Relaxed surfaces of HgGa4TeAs4 (P1)

Miller indices refer to the conventional cell with roughly a = 7.1 Å, b = 7.1 Å, c = 5.8 Å, alpha = 65.9°, beta = 65.9°, gamma = 80.4°. A slab's termination, or an adsorbate's site, needn't be the most stable one. Unless it was free, the lattice is the bulk crystal's, which may come from another functional.

A (101) slab (12 As, 12 Ga, 3 Hg and 3 Te atoms), relaxed in r2SCAN+rVV10 with the first 10 atoms held:
30
Lattice="7.0892 0 0 1.2294 7.0454 0 0 0 28.1348" pbc="T T F"
Te 4.849 1.656 12.061
Ga 6.081 4.025 12.283
As 1.223 3.53 13.104
Ga 2.395 5.679 13.219
As 4.746 5.338 13.829
Ga 4.751 0.316 14.37
As 0.033 0.004 14.955
Ga 1.246 2.136 15.108
As 3.493 1.694 15.931
Hg 4.458 4.089 16.074
Te 3.653 6.636 7.012
As 6.042 1.278 7.959
Ga 3.655 1.578 7.994
Ga 7.042 3.291 8.808
As 2.365 3.409 8.817
Ga 3.588 5.471 9.32
As 5.937 5.059 10.049
Ga 6.035 0.115 10.136
As 2.387 6.729 11.016
Hg 2.118 2.096 11.13
Te 7.226 3.671 16.987
Ga 1.372 6.036 17.2
As 3.597 5.563 18.076
Ga 3.488 0.729 18.196
As 5.931 0.451 18.67
Ga 7.268 2.402 19.399
Ga 3.857 3.783 19.731
As 2.454 1.874 20.107
Hg 6.715 5.668 20.311
As 5.851 3.486 21.114

A (101) slab (24 As, 24 Ga, 6 Hg and 6 Te atoms), relaxed in r2SCAN+rVV10 with the first 24 atoms held:
60
Lattice="7.1518 0 0 -2.4373 13.9674 0 0 0 29.052" pbc="T T F"
As 3.46 1.842 11.918
As 2.241 8.826 11.918
Hg 5.985 1.303 12.061
Hg 4.766 8.287 12.061
Te 4.847 5.492 12.978
Te 3.628 12.476 12.978
Ga 0.24 4.685 13.2
Ga -0.978 11.669 13.2
As 0.136 2.402 14.021
As -1.083 9.386 14.021
Ga 2.455 1.617 14.137
Ga 1.236 8.601 14.137
As 1.304 6.226 14.746
As 0.085 13.21 14.746
Ga 3.509 5.359 15.287
Ga 2.291 12.342 15.287
As 3.609 2.969 15.872
As 2.39 9.953 15.872
Ga 5.918 2.14 16.025
Ga 4.699 9.124 16.025
As 4.651 6.834 16.848
As 3.432 13.818 16.848
Hg 0.024 6.295 16.991
Hg -1.195 13.279 16.991
Hg 1.377 4.749 7.604
Te 3.615 0.573 7.914
Te 2.43 7.594 7.939
As 4.658 4.271 8.854
Ga 4.615 6.655 8.914
As 3.456 11.253 8.866
Ga 3.361 13.662 8.876
Ga -0.176 3.639 9.351
As -1.006 8.272 9.742
Ga -1.538 10.635 9.719
As 0.174 1.263 9.79
Ga 2.432 0.437 10.216
Ga 1.202 7.357 10.295
Ga 3.52 4.101 11.04
As 1.185 4.973 10.972
Ga 2.309 11.085 11.047
As 0.011 12.02 10.962
Te -1.168 10.485 17.798
Te 0.089 3.513 17.9
Ga 2.649 2.816 18.097
Ga 1.415 9.771 18.198
As 2.654 0.557 18.853
As 1.367 7.405 18.988
Ga 3.745 6.667 19.123
Ga 2.432 13.552 19.114
As 3.964 4.196 19.628
As 2.023 11.287 20.035
Ga 6.127 3.055 20.333
Ga -1.535 9.956 20.35
Ga -1.334 13.656 20.43
Ga -0.274 6.709 20.653
As 6.089 0.661 20.985
As 4.769 7.843 21.062
Hg 2.06 4.263 21.239
As -0.106 11.661 21.358
As -0.25 4.695 22.037

A (2-12) slab (20 As, 20 Ga, 5 Hg and 5 Te atoms), relaxed in r2SCAN+rVV10 with the first 10 atoms held:
50
Lattice="7.1518 0 0 2.3053 16.7034 0 0 0 22.7665" pbc="T T F"
Ga 1.099 3.259 11.269
As 3.637 7.54 11.253
Hg 3.576 0.271 11.357
As 1.051 0.828 11.379
As 5.942 4.096 11.368
Ga 3.569 9.989 11.372
Ga 8.507 13.197 11.383
Te 5.961 14.033 11.408
Ga 5.843 6.552 11.513
As 8.402 10.773 11.493
As 8.355 10.852 6.774
As 5.515 4.034 6.959
Te 1.209 0.584 7.105
As 3.298 7.462 7.112
As 5.889 13.975 7.161
Ga 5.356 6.327 7.61
Hg 0.725 3.518 7.722
Ga 3.163 9.841 7.742
Ga 8.071 13.035 7.733
Ga 5.785 16.27 7.831
Hg 7.288 10.327 9.146
As 4.92 0.865 9.205
Ga 4.805 3.335 9.224
Ga 4.656 13.233 9.161
Ga 2.546 6.572 9.282
Te 7.135 7.38 9.289
As 4.677 10.819 9.342
As 2.368 14.143 9.35
As 2.49 4.129 9.449
Ga 2.311 16.618 9.363
As 2.448 14.195 13.315
As 7.121 7.488 13.374
Ga 7.088 9.941 13.411
As 4.773 10.795 13.412
Ga 4.984 3.172 13.491
Te 2.442 4.074 13.461
Ga 2.363 16.645 13.461
As 4.885 0.74 13.559
Hg 2.595 7 13.6
Ga 4.667 13.264 13.685
Ga 5.692 6.473 15.024
Hg 7.851 13.464 15.012
Ga 5.518 16.435 14.985
Ga 0.729 2.909 15.072
Ga 3.48 9.557 15.053
As 1.048 0.609 15.635
As 5.845 4.088 15.603
Te 8.296 10.569 15.691
As 5.538 14.14 15.787
As 3.686 7.385 16.006

A (10-2) slab (20 As, 20 Ga, 5 Hg and 5 Te atoms), relaxed in r2SCAN+rVV10 with the first 10 atoms held:
50
Lattice="7.0892 0 0 2.4195 16.8156 0 0 0 22.8422" pbc="T T F"
As 5.913 9.173 11.265
Ga 3.665 10.107 11.262
Hg 0.935 3.464 11.374
As 1.223 6.033 11.405
Ga 5.961 6.732 11.415
As 8.395 15.95 11.38
Ga 6.023 16.614 11.376
Te 3.702 2.467 11.457
As 3.642 12.533 11.535
Ga 8.501 13.491 11.58
As 3.592 12.608 6.732
As 6.096 9.653 7.031
As 3.729 2.503 7.091
Te 1.429 5.866 7.162
As 8.48 16.069 7.178
Ga 8.765 13.711 7.617
Ga 3.881 10.422 7.702
Ga 1.62 3.359 7.826
Hg 5.88 7.238 7.765
Ga 3.924 0.2 7.852
Ga 4.799 3.355 9.124
As 7.039 2.41 9.23
Ga 7.138 9.913 9.237
Hg 4.376 13.377 9.15
As 2.434 9.23 9.31
As 4.777 15.991 9.348
Ga 2.444 16.78 9.299
Ga 2.488 6.732 9.431
Te 7.213 12.592 9.43
As 4.739 5.771 9.493
As 4.751 15.872 13.325
As 4.796 5.86 13.42
Ga 2.474 16.783 13.401
Ga 2.414 6.528 13.488
Te 2.524 9.196 13.499
As 7.163 12.625 13.459
Ga 4.837 13.432 13.537
As 7.104 2.426 13.599
Hg 6.797 9.991 13.594
Ga 4.874 3.41 13.766
Hg 3.562 0.486 15.033
Ga 1.556 3.634 15.007
Ga 6.231 6.96 15.037
Ga 8.799 13.456 15.009
Ga 4.193 10.307 15.213
As 1.301 5.972 15.593
As 3.878 12.664 15.7
Te 8.601 15.942 15.727
As 3.696 2.884 15.838
As 6.102 9.151 16.035

A (100) slab (8 As, 8 Ga, 2 Hg and 2 Te atoms), relaxed in r2SCAN+rVV10 with the first 8 atoms held:
20
Lattice="5.838 0 0 -2.8854 6.4754 0 0 0 26.5681" pbc="T T F"
As -1.55 5.822 10.914
Ga 3.069 3.817 11.539
As 4.498 2.011 12.309
Hg 2.68 0.261 12.924
Te 1.555 4.491 13.644
Ga -0.123 2.529 14.362
As 1.333 0.717 15.084
Ga 2.999 5.243 15.763
Te -1.377 4.511 7.079
As 4.455 0.578 8.333
Ga 3.282 2.656 8.363
Ga 0.07 5.274 9.117
As 1.4 3.234 9.814
Ga -0.052 1.257 10.275
As 4.335 3.234 16.334
Ga 2.747 1.4 16.95
As 1.232 5.819 17.457
Ga 0.322 3.629 17.888
Hg 0.059 0.45 18.83
As 1.807 2.217 19.145
